Relaxed point defects in Ti3MoC3 (Cmcm)

Each is one defect in a periodic cell, named by the atoms that it adds and removes. Nearby atoms may have rearranged, and its site needn't be the most stable one. Unless it was free, the lattice is the bulk crystal's, which may come from another functional.

Ge in place of one C atom (C35GeMo12Ti36), relaxed in r2SCAN:
84
Lattice="0 8.4305 4.3205 -8.6499 0 4.3205 4.325 -4.2152 8.641" pbc="T T T"
Ti 0.002 1.067 1.105
Ti -0.001 -1 3.253
Ti -2.065 1.076 3.253
C 0.001 1.11 3.256
C -2.173 3.154 3.256
Mo -0.002 3.273 3.254
Ti -2.065 -1.069 5.405
C -0.006 -1.101 5.409
Ti 2.054 -1.065 5.405
Mo -4.317 0.885 5.404
Ti 0.003 1.013 5.411
C -6.476 1.051 5.412
C -2.161 1.055 5.407
Ti -6.36 3.115 5.399
C -4.308 3.094 5.394
Ti -2.257 3.14 5.396
Mo -0.001 5.117 5.417
Ti -4.312 5.21 5.395
C -2.163 5.272 5.401
Ti -2.075 7.359 5.424
C -0.003 7.334 5.456
Ti -4.324 3.204 7.55
C 2.149 3.172 7.548
Mo -0.01 3.321 7.517
Ti -6.394 5.295 7.546
Ti 2.255 -3.134 7.563
C 2.149 -1.058 7.551
C -6.489 -1.047 7.568
C -2.164 -1.046 7.561
Ti -0.002 -1.006 7.559
Mo -4.323 -0.886 7.557
Ti -6.58 1.076 7.57
Ti -2.063 1.081 7.558
C 0.002 1.117 7.559
Ti 2.069 1.079 7.567
C -6.473 3.156 7.567
C -2.161 3.167 7.555
C -4.327 5.333 7.55
Ti -2.266 5.297 7.558
C -6.475 7.385 7.571
C -2.162 7.381 7.566
Mo -4.316 7.54 7.598
Mo 0.021 -3.293 9.724
C 2.162 -3.164 9.732
C -2.155 -3.144 9.719
Ti -2.062 -1.066 9.72
C -0.01 -1.111 9.72
Ti 2.039 -1.095 9.723
Mo -4.323 0.907 9.701
Ti -0.011 0.998 9.721
C 2.153 1.022 9.72
C -6.483 1.058 9.724
C -2.165 1.059 9.717
Ti -6.398 3.15 9.699
C -4.323 3.119 9.669
Ti -2.246 3.149 9.697
Ti 2.025 3.2 9.713
Mo -0.028 5.146 9.722
C -6.494 5.277 9.715
Ti -4.33 5.262 9.695
C -2.169 5.278 9.71
C 2.15 5.287 9.716
Ti -6.577 7.361 9.744
Ti -4.325 3.247 11.716
C -4.324 -3.102 11.899
Ti -2.252 -3.135 11.886
C -2.15 -1.059 11.869
Ti 0.001 -1.011 11.882
Mo -4.325 -0.942 11.88
Ti -2.068 1.078 11.888
C 0.001 1.112 11.879
Ti 2.069 1.078 11.871
C -2.153 3.172 11.867
C 2.15 3.169 11.892
Mo 0 3.32 11.877
Ti -6.394 5.304 11.876
C -4.327 5.342 11.863
Ti -2.264 5.305 11.875
Mo -4.325 0.503 14.043
C -2.151 1.02 14.039
Ge -4.326 2.904 14.044
Ti -2.025 3.2 14.041
Ti -4.327 5.368 14.036
Ti -4.323 3.248 16.372
